Relaxed surfaces of Ru15Zn21Ir14Mo10 (C2/m)

Miller indices refer to the conventional cell with roughly a = 9.5 Å, b = 5.4 Å, c = 32.8 Å, beta = 95.5°. A slab's termination, or an adsorbate's site, needn't be the most stable one. Unless it was free, the lattice is the bulk crystal's, which may come from another functional.

A (001) slab with C added as an adsorbate (1 C, 14 Ir, 10 Mo, 15 Ru and 21 Zn atoms), relaxed in RPBE with the first 52 atoms held:
61
Lattice="5.5129 0 0 -2.7565 4.7985 0 0 0 45.6237" pbc="T T F"
Zn 1.39 2.125 5.919
Zn 4.123 2.125 5.919
Zn 0 4.546 5.921
Ru 2.756 4.533 6.273
Ru 0 2.928 8.216
Zn 1.377 0.532 8.282
Zn 4.135 0.532 8.282
Zn 2.756 2.922 8.274
Ru 2.756 1.301 10.398
Zn -1.377 3.71 10.513
Zn 1.377 3.71 10.513
Zn 0 1.391 10.555
Ir 2.756 4.632 12.718
Ru 1.419 2.202 12.752
Ru 4.094 2.202 12.752
Mo 0 4.736 12.77
Mo 0 1.434 14.849
Ru 2.756 1.452 14.923
Ir -1.388 3.843 14.904
Ir 1.388 3.843 14.904
Ir 1.38 2.229 17.108
Ir 4.133 2.229 17.108
Mo 0 4.639 17.08
Ru 2.756 4.643 17.137
Mo 0 1.448 19.345
Ir -1.38 3.885 19.342
Ir 1.38 3.885 19.342
Mo 2.756 1.481 19.384
Ir 1.38 2.224 21.597
Ir 4.133 2.224 21.597
Mo 2.756 4.627 21.555
Mo 0 4.66 21.593
Ru 2.756 1.465 23.802
Ir -1.38 3.879 23.831
Ir 1.38 3.879 23.831
Mo 0 1.469 23.858
Ir 1.388 2.266 26.035
Ir 4.125 2.266 26.035
Ru 2.756 4.656 26.016
Mo 0 4.674 26.09
Mo 0 1.373 28.169
Ir 2.756 1.477 28.22
Ru -1.419 3.906 28.187
Ru 1.419 3.906 28.187
Zn -1.377 2.399 30.426
Zn 1.377 2.399 30.426
Zn 0 4.718 30.384
Ru 0 0.009 30.541
Zn 1.398 0.791 32.671
Zn 4.115 0.791 32.671
Ru 0 3.183 32.685
Zn 2.756 3.167 32.677
Zn 0 1.625 34.852
Ru 2.756 1.617 34.887
Zn -1.367 3.972 34.881
Zn 1.367 3.972 34.881
Ru 2.756 4.535 37.117
Zn 0 4.689 37.081
Zn 1.302 2.109 37.308
Zn 4.211 2.109 37.308
C 2.756 3.305 38.348

A (001) slab with C added as an adsorbate (1 C, 14 Ir, 10 Mo, 15 Ru and 21 Zn atoms), relaxed in RPBE with the first 52 atoms held:
61
Lattice="5.5129 0 0 -2.7565 4.7985 0 0 0 45.6237" pbc="T T F"
Zn 1.39 2.125 5.919
Zn 4.123 2.125 5.919
Zn 0 4.546 5.921
Ru 2.756 4.533 6.273
Ru 0 2.928 8.216
Zn 1.377 0.532 8.282
Zn 4.135 0.532 8.282
Zn 2.756 2.922 8.274
Ru 2.756 1.301 10.398
Zn -1.377 3.71 10.513
Zn 1.377 3.71 10.513
Zn 0 1.391 10.555
Ir 2.756 4.632 12.718
Ru 1.419 2.202 12.752
Ru 4.094 2.202 12.752
Mo 0 4.736 12.77
Mo 0 1.434 14.849
Ru 2.756 1.452 14.923
Ir -1.388 3.843 14.904
Ir 1.388 3.843 14.904
Ir 1.38 2.229 17.108
Ir 4.133 2.229 17.108
Mo 0 4.639 17.08
Ru 2.756 4.643 17.137
Mo 0 1.448 19.345
Ir -1.38 3.885 19.342
Ir 1.38 3.885 19.342
Mo 2.756 1.481 19.384
Ir 1.38 2.224 21.597
Ir 4.133 2.224 21.597
Mo 2.756 4.627 21.555
Mo 0 4.66 21.593
Ru 2.756 1.465 23.802
Ir -1.38 3.879 23.831
Ir 1.38 3.879 23.831
Mo 0 1.469 23.858
Ir 1.388 2.266 26.035
Ir 4.125 2.266 26.035
Ru 2.756 4.656 26.016
Mo 0 4.674 26.09
Mo 0 1.373 28.169
Ir 2.756 1.477 28.22
Ru -1.419 3.906 28.187
Ru 1.419 3.906 28.187
Zn -1.377 2.399 30.426
Zn 1.377 2.399 30.426
Zn 0 4.718 30.384
Ru 0 0.009 30.541
Zn 1.398 0.791 32.671
Zn 4.115 0.791 32.671
Ru 0 3.183 32.685
Zn 2.756 3.167 32.677
Zn -1.362 3.955 34.848
Zn 1.362 3.955 34.848
Zn 0 1.602 34.889
Ru 2.756 1.623 34.93
Zn 2.756 0.034 37.041
Ru 2.756 4.793 37.04
Zn 1.466 2.544 37.353
Zn 4.047 2.544 37.353
C 0 1.339 38.183

A (001) slab with C added as an adsorbate (1 C, 14 Ir, 10 Mo, 15 Ru and 21 Zn atoms), relaxed in RPBE with the first 52 atoms held:
61
Lattice="5.5129 0 0 -2.7565 4.7985 0 0 0 45.6237" pbc="T T F"
Zn -1.37 2.405 5.903
Zn 1.37 2.405 5.903
Zn 0 4.789 5.903
Ru 0 0.001 6.274
Ru 2.756 1.596 8.213
Zn 0 1.618 8.257
Zn -1.357 3.983 8.258
Zn 1.357 3.983 8.258
Ru 0 3.183 10.439
Zn 2.756 3.167 10.447
Zn 1.398 0.791 10.452
Zn 4.115 0.791 10.452
Ru 0 0.009 12.583
Zn -1.377 2.399 12.698
Zn 1.377 2.399 12.698
Zn 0 4.718 12.74
Ir 2.756 1.477 14.903
Ru -1.419 3.906 14.937
Ru 1.419 3.906 14.937
Mo 0 1.373 14.955
Mo 0 4.674 17.034
Ir 1.388 2.266 17.089
Ir 4.125 2.266 17.089
Ru 2.756 4.656 17.108
Mo 0 1.469 19.265
Ru 2.756 1.465 19.322
Ir -1.38 3.879 19.293
Ir 1.38 3.879 19.293
Ir 1.38 2.224 21.527
Ir 4.133 2.224 21.527
Mo 0 4.66 21.53
Mo 2.756 4.627 21.569
Mo 2.756 1.481 23.74
Mo 0 1.448 23.778
Ir -1.38 3.885 23.782
Ir 1.38 3.885 23.782
Ir 1.38 2.229 26.016
Ir 4.133 2.229 26.016
Mo 0 4.639 26.043
Ru 2.756 4.643 25.987
Ru 2.756 1.452 28.201
Ir -1.388 3.843 28.22
Ir 1.388 3.843 28.22
Mo 0 1.434 28.275
Ru 1.419 2.202 30.372
Ru 4.094 2.202 30.372
Ir 2.756 4.632 30.405
Mo 0 4.736 30.354
Zn 0 1.391 32.569
Zn -1.377 3.71 32.611
Zn 1.377 3.71 32.611
Ru 2.756 1.301 32.726
Zn 2.756 2.916 34.836
Zn 1.372 0.554 34.857
Zn 4.141 0.554 34.857
Ru 0 2.914 34.859
Ru 0 0.016 37.114
Zn 0 4.67 37.072
Zn 1.456 2.446 37.304
Zn 4.057 2.446 37.304
C 0 1.244 38.342

A (001) slab (14 Ir, 10 Mo, 15 Ru and 21 Zn atoms), relaxed in RPBE with the first 52 atoms held:
60
Lattice="5.5129 0 0 -2.7565 4.7985 0 0 0 45.6237" pbc="T T F"
Zn 1.39 2.125 5.919
Zn 4.123 2.125 5.919
Zn 0 4.546 5.921
Ru 2.756 4.533 6.273
Ru 0 2.928 8.216
Zn 1.377 0.532 8.282
Zn 4.135 0.532 8.282
Zn 2.756 2.922 8.274
Ru 2.756 1.301 10.398
Zn -1.377 3.71 10.513
Zn 1.377 3.71 10.513
Zn 0 1.391 10.555
Ir 2.756 4.632 12.718
Ru 1.419 2.202 12.752
Ru 4.094 2.202 12.752
Mo 0 4.736 12.77
Mo 0 1.434 14.849
Ru 2.756 1.452 14.923
Ir -1.388 3.843 14.904
Ir 1.388 3.843 14.904
Ir 1.38 2.229 17.108
Ir 4.133 2.229 17.108
Mo 0 4.639 17.08
Ru 2.756 4.643 17.137
Mo 0 1.448 19.345
Ir -1.38 3.885 19.342
Ir 1.38 3.885 19.342
Mo 2.756 1.481 19.384
Ir 1.38 2.224 21.597
Ir 4.133 2.224 21.597
Mo 2.756 4.627 21.555
Mo 0 4.66 21.593
Ru 2.756 1.465 23.802
Ir -1.38 3.879 23.831
Ir 1.38 3.879 23.831
Mo 0 1.469 23.858
Ir 1.388 2.266 26.035
Ir 4.125 2.266 26.035
Ru 2.756 4.656 26.016
Mo 0 4.674 26.09
Mo 0 1.373 28.169
Ir 2.756 1.477 28.22
Ru -1.419 3.906 28.187
Ru 1.419 3.906 28.187
Zn -1.377 2.399 30.426
Zn 1.377 2.399 30.426
Zn 0 4.718 30.384
Ru 0 0.009 30.541
Zn 1.398 0.791 32.671
Zn 4.115 0.791 32.671
Ru 0 3.183 32.685
Zn 2.756 3.167 32.677
Zn 0 1.599 34.868
Ru 2.756 1.576 34.912
Zn -1.357 3.966 34.866
Zn 1.357 3.966 34.866
Ru 2.756 4.772 36.856
Zn 1.371 2.378 37.221
Zn 4.142 2.378 37.221
Zn 0 4.763 37.227
